Relaxed surfaces of V3AuB5 (P-3m1)

Miller indices refer to the conventional cell with roughly a = 3.0 Å, c = 21.6 Å. A slab's termination, or an adsorbate's site, needn't be the most stable one. Unless it was free, the lattice is the bulk crystal's, which may come from another functional.

A (0001) slab (2 Au, 10 B and 6 V atoms), relaxed in r2SCAN:
18
Lattice="2.9861 0 0 -1.4931 2.5861 0 0 0 33.6695" pbc="T T F"
Au 1.493 0.862 7.288
V 0 0 9.416
B 1.493 0.862 10.771
B 0 1.724 10.769
V 0 0 12.313
B 1.493 0.862 13.809
B 0 1.724 13.813
V 0 0 15.333
B 1.493 0.862 16.835
B 0 1.724 16.834
V 0 0 18.337
B 1.493 0.862 19.857
B 0 1.724 19.861
V 0 0 21.357
B 1.493 0.862 22.901
B 0 1.724 22.899
V 0 0 24.253
Au 0 1.724 26.382

A (0001) slab with H added as an adsorbate (6 Au, 30 B, 1 H and 18 V atoms), relaxed in r2SCAN with the first 48 atoms held:
55
Lattice="0 5.1721 0 -4.4792 2.5861 0 0 0 33.6695" pbc="T T F"
Au -1.493 0.862 6.038
Au -2.986 3.448 6.038
Au 0 3.448 6.038
V 0 0 8.166
V -1.493 2.586 8.166
V -2.986 5.172 8.166
B -1.493 0.862 9.521
B -2.986 1.724 9.519
B 0 1.724 9.519
B -2.986 3.448 9.521
B 0 3.448 9.521
B -1.493 4.31 9.519
V 0 0 11.063
V -1.493 2.586 11.063
V -2.986 5.172 11.063
B -1.493 0.862 12.559
B -2.986 1.724 12.563
B 0 1.724 12.563
B -2.986 3.448 12.559
B 0 3.448 12.559
B -1.493 4.31 12.563
V 0 0 14.083
V -1.493 2.586 14.083
V -2.986 5.172 14.083
B -1.493 0.862 15.585
B -2.986 1.724 15.584
B 0 1.724 15.584
B -2.986 3.448 15.585
B 0 3.448 15.585
B -1.493 4.31 15.584
V 0 0 17.087
V -1.493 2.586 17.087
V -2.986 5.172 17.087
B -1.493 0.862 18.607
B -2.986 1.724 18.611
B 0 1.724 18.611
B -2.986 3.448 18.607
B 0 3.448 18.607
B -1.493 4.31 18.611
V 0 0 20.107
V -1.493 2.586 20.107
V -2.986 5.172 20.107
B -2.986 1.724 21.649
B 0 1.724 21.649
B -1.493 4.31 21.649
B -1.493 0.862 21.651
B -2.986 3.448 21.651
B 0 3.448 21.651
V 0 0.01 23.015
V -1.485 2.581 23.015
V -2.994 5.167 23.015
Au -1.494 4.309 25.108
Au -2.987 6.896 25.108
Au -4.478 4.311 25.243
H -0.004 1.722 26.867

A (0001) slab with H added as an adsorbate (6 Au, 30 B, 1 H and 18 V atoms), relaxed in r2SCAN with the first 48 atoms held:
55
Lattice="0 5.1721 0 -4.4792 2.5861 0 0 0 33.6695" pbc="T T F"
Au -1.493 0.862 6.038
Au -2.986 3.448 6.038
Au 0 3.448 6.038
V 0 0 8.166
V -1.493 2.586 8.166
V -2.986 5.172 8.166
B -1.493 0.862 9.521
B -2.986 1.724 9.519
B 0 1.724 9.519
B -2.986 3.448 9.521
B 0 3.448 9.521
B -1.493 4.31 9.519
V 0 0 11.063
V -1.493 2.586 11.063
V -2.986 5.172 11.063
B -1.493 0.862 12.559
B -2.986 1.724 12.563
B 0 1.724 12.563
B -2.986 3.448 12.559
B 0 3.448 12.559
B -1.493 4.31 12.563
V 0 0 14.083
V -1.493 2.586 14.083
V -2.986 5.172 14.083
B -1.493 0.862 15.585
B -2.986 1.724 15.584
B 0 1.724 15.584
B -2.986 3.448 15.585
B 0 3.448 15.585
B -1.493 4.31 15.584
V 0 0 17.087
V -1.493 2.586 17.087
V -2.986 5.172 17.087
B -1.493 0.862 18.607
B -2.986 1.724 18.611
B 0 1.724 18.611
B -2.986 3.448 18.607
B 0 3.448 18.607
B -1.493 4.31 18.611
V 0 0 20.107
V -1.493 2.586 20.107
V -2.986 5.172 20.107
B -2.986 1.724 21.649
B 0 1.724 21.649
B -1.493 4.31 21.649
B -1.493 0.862 21.651
B -2.986 3.448 21.651
B 0 3.448 21.651
V 0 0.005 23.017
V -1.508 2.582 23.01
V -2.971 5.168 23.01
Au 0 1.72 25.102
Au -3.003 1.749 25.18
Au -1.477 4.335 25.18
H 0 4.009 26.24

A (0001) slab with H added as an adsorbate (6 Au, 30 B, 1 H and 18 V atoms), relaxed in r2SCAN with the first 48 atoms held:
55
Lattice="0 5.1721 0 -4.4792 2.5861 0 0 0 33.6695" pbc="T T F"
Au -1.493 0.862 6.038
Au -2.986 3.448 6.038
Au 0 3.448 6.038
V 0 0 8.166
V -1.493 2.586 8.166
V -2.986 5.172 8.166
B -1.493 0.862 9.521
B -2.986 1.724 9.519
B 0 1.724 9.519
B -2.986 3.448 9.521
B 0 3.448 9.521
B -1.493 4.31 9.519
V 0 0 11.063
V -1.493 2.586 11.063
V -2.986 5.172 11.063
B -1.493 0.862 12.559
B -2.986 1.724 12.563
B 0 1.724 12.563
B -2.986 3.448 12.559
B 0 3.448 12.559
B -1.493 4.31 12.563
V 0 0 14.083
V -1.493 2.586 14.083
V -2.986 5.172 14.083
B -1.493 0.862 15.585
B -2.986 1.724 15.584
B 0 1.724 15.584
B -2.986 3.448 15.585
B 0 3.448 15.585
B -1.493 4.31 15.584
V 0 0 17.087
V -1.493 2.586 17.087
V -2.986 5.172 17.087
B -1.493 0.862 18.607
B -2.986 1.724 18.611
B 0 1.724 18.611
B -2.986 3.448 18.607
B 0 3.448 18.607
B -1.493 4.31 18.611
V 0 0 20.107
V -1.493 2.586 20.107
V -2.986 5.172 20.107
B -2.986 1.724 21.649
B 0 1.724 21.649
B -1.493 4.31 21.649
B -1.493 0.862 21.651
B -2.986 3.448 21.651
B 0 3.448 21.651
V 0 0 23.012
V -1.493 2.586 23.008
V -2.986 5.172 23.008
Au -3.012 1.739 25.16
Au 0 1.694 25.16
Au -1.467 4.325 25.16
H 0 0 26.146

A (0001) slab with CO added as an adsorbate (6 Au, 30 B, 1 C, 1 O and 18 V atoms), relaxed in r2SCAN with the first 48 atoms held:
56
Lattice="0 5.1721 0 -4.4792 2.5861 0 0 0 33.6695" pbc="T T F"
Au -1.493 0.862 6.038
Au -2.986 3.448 6.038
Au 0 3.448 6.038
V 0 0 8.166
V -1.493 2.586 8.166
V -2.986 5.172 8.166
B -1.493 0.862 9.521
B -2.986 1.724 9.519
B 0 1.724 9.519
B -2.986 3.448 9.521
B 0 3.448 9.521
B -1.493 4.31 9.519
V 0 0 11.063
V -1.493 2.586 11.063
V -2.986 5.172 11.063
B -1.493 0.862 12.559
B -2.986 1.724 12.563
B 0 1.724 12.563
B -2.986 3.448 12.559
B 0 3.448 12.559
B -1.493 4.31 12.563
V 0 0 14.083
V -1.493 2.586 14.083
V -2.986 5.172 14.083
B -1.493 0.862 15.585
B -2.986 1.724 15.584
B 0 1.724 15.584
B -2.986 3.448 15.585
B 0 3.448 15.585
B -1.493 4.31 15.584
V 0 0 17.087
V -1.493 2.586 17.087
V -2.986 5.172 17.087
B -1.493 0.862 18.607
B -2.986 1.724 18.611
B 0 1.724 18.611
B -2.986 3.448 18.607
B 0 3.448 18.607
B -1.493 4.31 18.611
V 0 0 20.107
V -1.493 2.586 20.107
V -2.986 5.172 20.107
B -2.986 1.724 21.649
B 0 1.724 21.649
B -1.493 4.31 21.649
B -1.493 0.862 21.651
B -2.986 3.448 21.651
B 0 3.448 21.651
V -1.493 2.589 23.01
V -2.983 5.17 23.011
V -0.003 5.171 23.01
Au -2.984 1.724 25.103
Au -4.477 4.31 25.103
Au -1.493 4.31 25.271
C -1.477 4.302 27.3
O -1.463 4.295 28.437

A (0001) slab with CO added as an adsorbate (6 Au, 30 B, 1 C, 1 O and 18 V atoms), relaxed in r2SCAN with the first 48 atoms held:
56
Lattice="0 5.1721 0 -4.4792 2.5861 0 0 0 33.6695" pbc="T T F"
Au -1.493 0.862 6.038
Au -2.986 3.448 6.038
Au 0 3.448 6.038
V 0 0 8.166
V -1.493 2.586 8.166
V -2.986 5.172 8.166
B -1.493 0.862 9.521
B -2.986 1.724 9.519
B 0 1.724 9.519
B -2.986 3.448 9.521
B 0 3.448 9.521
B -1.493 4.31 9.519
V 0 0 11.063
V -1.493 2.586 11.063
V -2.986 5.172 11.063
B -1.493 0.862 12.559
B -2.986 1.724 12.563
B 0 1.724 12.563
B -2.986 3.448 12.559
B 0 3.448 12.559
B -1.493 4.31 12.563
V 0 0 14.083
V -1.493 2.586 14.083
V -2.986 5.172 14.083
B -1.493 0.862 15.585
B -2.986 1.724 15.584
B 0 1.724 15.584
B -2.986 3.448 15.585
B 0 3.448 15.585
B -1.493 4.31 15.584
V 0 0 17.087
V -1.493 2.586 17.087
V -2.986 5.172 17.087
B -1.493 0.862 18.607
B -2.986 1.724 18.611
B 0 1.724 18.611
B -2.986 3.448 18.607
B 0 3.448 18.607
B -1.493 4.31 18.611
V 0 0 20.107
V -1.493 2.586 20.107
V -2.986 5.172 20.107
B -2.986 1.724 21.649
B 0 1.724 21.649
B -1.493 4.31 21.649
B -1.493 0.862 21.651
B -2.986 3.448 21.651
B 0 3.448 21.651
V -4.469 2.58 22.984
V -1.487 2.612 23.024
V -3.006 5.154 23.024
Au -2.959 1.708 25.097
Au -4.442 4.281 25.187
Au -1.449 4.293 25.187
C -0.734 0.424 26.939
O -0.697 0.403 28.084

A (0001) slab (6 Au, 30 B and 18 V atoms), relaxed in HSE06+D4 with the first 48 atoms held:
54
Lattice="0 5.1721 0 -4.4792 2.5861 0 0 0 33.6695" pbc="T T F"
Au -1.493 0.862 6.038
Au -2.986 3.448 6.038
Au 0 3.448 6.038
V 0 0 8.166
V -1.493 2.586 8.166
V -2.986 5.172 8.166
B -1.493 0.862 9.521
B -2.986 1.724 9.519
B 0 1.724 9.519
B -2.986 3.448 9.521
B 0 3.448 9.521
B -1.493 4.31 9.519
V 0 0 11.063
V -1.493 2.586 11.063
V -2.986 5.172 11.063
B -1.493 0.862 12.559
B -2.986 1.724 12.563
B 0 1.724 12.563
B -2.986 3.448 12.559
B 0 3.448 12.559
B -1.493 4.31 12.563
V 0 0 14.083
V -1.493 2.586 14.083
V -2.986 5.172 14.083
B -1.493 0.862 15.585
B -2.986 1.724 15.584
B 0 1.724 15.584
B -2.986 3.448 15.585
B 0 3.448 15.585
B -1.493 4.31 15.584
V 0 0 17.087
V -1.493 2.586 17.087
V -2.986 5.172 17.087
B -1.493 0.862 18.607
B -2.986 1.724 18.611
B 0 1.724 18.611
B -2.986 3.448 18.607
B 0 3.448 18.607
B -1.493 4.31 18.611
V 0 0 20.107
V -1.493 2.586 20.107
V -2.986 5.172 20.107
B -2.986 1.724 21.649
B 0 1.724 21.649
B -1.493 4.31 21.649
B -1.493 0.862 21.651
B -2.986 3.448 21.651
B 0 3.448 21.651
V 0 0 22.949
V -1.493 2.586 22.949
V -2.986 5.172 22.949
Au -2.986 1.724 25.068
Au 0 1.724 25.068
Au -1.493 4.31 25.068

A (0001) slab with H added as an adsorbate (6 Au, 30 B, 1 H and 18 V atoms), relaxed in HSE06+D4 with the first 48 atoms held:
55
Lattice="0 5.1721 0 -4.4792 2.5861 0 0 0 33.6695" pbc="T T F"
Au -1.493 0.862 6.038
Au -2.986 3.448 6.038
Au 0 3.448 6.038
V 0 0 8.166
V -1.493 2.586 8.166
V -2.986 5.172 8.166
B -1.493 0.862 9.521
B -2.986 1.724 9.519
B 0 1.724 9.519
B -2.986 3.448 9.521
B 0 3.448 9.521
B -1.493 4.31 9.519
V 0 0 11.063
V -1.493 2.586 11.063
V -2.986 5.172 11.063
B -1.493 0.862 12.559
B -2.986 1.724 12.563
B 0 1.724 12.563
B -2.986 3.448 12.559
B 0 3.448 12.559
B -1.493 4.31 12.563
V 0 0 14.083
V -1.493 2.586 14.083
V -2.986 5.172 14.083
B -1.493 0.862 15.585
B -2.986 1.724 15.584
B 0 1.724 15.584
B -2.986 3.448 15.585
B 0 3.448 15.585
B -1.493 4.31 15.584
V 0 0 17.087
V -1.493 2.586 17.087
V -2.986 5.172 17.087
B -1.493 0.862 18.607
B -2.986 1.724 18.611
B 0 1.724 18.611
B -2.986 3.448 18.607
B 0 3.448 18.607
B -1.493 4.31 18.611
V 0 0 20.107
V -1.493 2.586 20.107
V -2.986 5.172 20.107
B -2.986 1.724 21.649
B 0 1.724 21.649
B -1.493 4.31 21.649
B -1.493 0.862 21.651
B -2.986 3.448 21.651
B 0 3.448 21.651
V 0 0.012 22.957
V -1.504 2.58 22.955
V -2.975 5.166 22.955
Au 0 1.734 25.075
Au -1.482 4.312 25.086
Au -2.997 6.898 25.086
H 0 3.476 26.012

A (0001) slab with H added as an adsorbate (6 Au, 30 B, 1 H and 18 V atoms), relaxed in HSE06+D4 with the first 48 atoms held:
55
Lattice="0 5.1721 0 -4.4792 2.5861 0 0 0 33.6695" pbc="T T F"
Au -1.493 0.862 6.038
Au -2.986 3.448 6.038
Au 0 3.448 6.038
V 0 0 8.166
V -1.493 2.586 8.166
V -2.986 5.172 8.166
B -1.493 0.862 9.521
B -2.986 1.724 9.519
B 0 1.724 9.519
B -2.986 3.448 9.521
B 0 3.448 9.521
B -1.493 4.31 9.519
V 0 0 11.063
V -1.493 2.586 11.063
V -2.986 5.172 11.063
B -1.493 0.862 12.559
B -2.986 1.724 12.563
B 0 1.724 12.563
B -2.986 3.448 12.559
B 0 3.448 12.559
B -1.493 4.31 12.563
V 0 0 14.083
V -1.493 2.586 14.083
V -2.986 5.172 14.083
B -1.493 0.862 15.585
B -2.986 1.724 15.584
B 0 1.724 15.584
B -2.986 3.448 15.585
B 0 3.448 15.585
B -1.493 4.31 15.584
V 0 0 17.087
V -1.493 2.586 17.087
V -2.986 5.172 17.087
B -1.493 0.862 18.607
B -2.986 1.724 18.611
B 0 1.724 18.611
B -2.986 3.448 18.607
B 0 3.448 18.607
B -1.493 4.31 18.611
V 0 0 20.107
V -1.493 2.586 20.107
V -2.986 5.172 20.107
B -2.986 1.724 21.649
B 0 1.724 21.649
B -1.493 4.31 21.649
B -1.493 0.862 21.651
B -2.986 3.448 21.651
B 0 3.448 21.651
V -1.493 2.586 22.95
V -2.986 5.172 22.95
V 0 0 22.958
Au -3.019 1.743 25.09
Au 0 1.686 25.09
Au -1.46 4.329 25.09
H 0 0 26.06

A (0001) slab with CO added as an adsorbate (6 Au, 30 B, 1 C, 1 O and 18 V atoms), relaxed in HSE06+D4 with the first 48 atoms held:
56
Lattice="0 5.1721 0 -4.4792 2.5861 0 0 0 33.6695" pbc="T T F"
Au -1.493 0.862 6.038
Au -2.986 3.448 6.038
Au 0 3.448 6.038
V 0 0 8.166
V -1.493 2.586 8.166
V -2.986 5.172 8.166
B -1.493 0.862 9.521
B -2.986 1.724 9.519
B 0 1.724 9.519
B -2.986 3.448 9.521
B 0 3.448 9.521
B -1.493 4.31 9.519
V 0 0 11.063
V -1.493 2.586 11.063
V -2.986 5.172 11.063
B -1.493 0.862 12.559
B -2.986 1.724 12.563
B 0 1.724 12.563
B -2.986 3.448 12.559
B 0 3.448 12.559
B -1.493 4.31 12.563
V 0 0 14.083
V -1.493 2.586 14.083
V -2.986 5.172 14.083
B -1.493 0.862 15.585
B -2.986 1.724 15.584
B 0 1.724 15.584
B -2.986 3.448 15.585
B 0 3.448 15.585
B -1.493 4.31 15.584
V 0 0 17.087
V -1.493 2.586 17.087
V -2.986 5.172 17.087
B -1.493 0.862 18.607
B -2.986 1.724 18.611
B 0 1.724 18.611
B -2.986 3.448 18.607
B 0 3.448 18.607
B -1.493 4.31 18.611
V 0 0 20.107
V -1.493 2.586 20.107
V -2.986 5.172 20.107
B -2.986 1.724 21.649
B 0 1.724 21.649
B -1.493 4.31 21.649
B -1.493 0.862 21.651
B -2.986 3.448 21.651
B 0 3.448 21.651
V -4.471 2.591 22.957
V -1.493 2.576 22.956
V -2.995 5.177 22.957
Au -2.985 1.724 25.048
Au -4.478 4.309 25.048
Au -1.493 4.311 25.169
C -1.487 4.303 27.2
O -1.482 4.303 28.329
